Relaxed crystal structures

SrZnSi (P-6m2), relaxed in revTPSS:
{"group": "P-6m2", "cell": {"a": 4.214, "c": 4.601}, "sites": [["Sr", "1a", 0, 0, 0], ["Zn", "1d", "1/3", "2/3", 0.5], ["Si", "1f", "2/3", "1/3", 0.5]]}

SrPtZn (Pnma), relaxed in r2SCAN:
{"group": "Pnma", "cell": {"a": 7.448, "b": 4.502, "c": 7.785}, "sites": [["Sr", "4c", 0.0085, 0.25, 0.6935], ["Zn", "4c", 0.1652, 0.25, 0.0794], ["Pt", "4c", 0.2978, 0.25, 0.403]]}

SrPtZn (P63/mmc), relaxed in r2SCAN:
{"group": "P6_3/mmc", "cell": {"a": 4.36, "c": 8.565}, "sites": [["Sr", "2a", 0, 0, 0], ["Pt", "2c", "1/3", "2/3", 0.25], ["Zn", "2d", "1/3", "2/3", 0.75]]}

SrZnSi (P63/mmc), relaxed in r2SCAN:
{"group": "P6_3/mmc", "cell": {"a": 4.248, "c": 18.353}, "sites": [["Sr", "2a", 0, 0, 0], ["Sr", "2b", 0, 0, 0.25], ["Si", "4f", "1/3", "2/3", 0.1241], ["Zn", "4f", "1/3", "2/3", 0.625]]}

SrZnSi (I41md), relaxed in r2SCAN:
{"group": "I4_1md", "cell": {"a": 4.366, "c": 14.852}, "sites": [["Sr", "4a", 0, 0, 0], ["Zn", "4a", 0, 0, 0.5842], ["Si", "4a", 0, 0, 0.4159]]}

SrZnSi (P63/mmc), relaxed in LDA:
{"group": "P6_3/mmc", "cell": {"a": 4.165, "c": 17.875}, "sites": [["Sr", "2a", 0, 0, 0], ["Sr", "2b", 0, 0, 0.25], ["Si", "4f", "1/3", "2/3", 0.1241], ["Zn", "4f", "1/3", "2/3", 0.625]]}

SrZnGe (P63/mmc), relaxed in r2SCAN:
{"group": "P6_3/mmc", "cell": {"a": 4.309, "c": 18.339}, "sites": [["Sr", "2a", 0, 0, 0], ["Sr", "2b", 0, 0, 0.25], ["Ge", "4f", "1/3", "2/3", 0.1235], ["Zn", "4f", "1/3", "2/3", 0.6252]]}
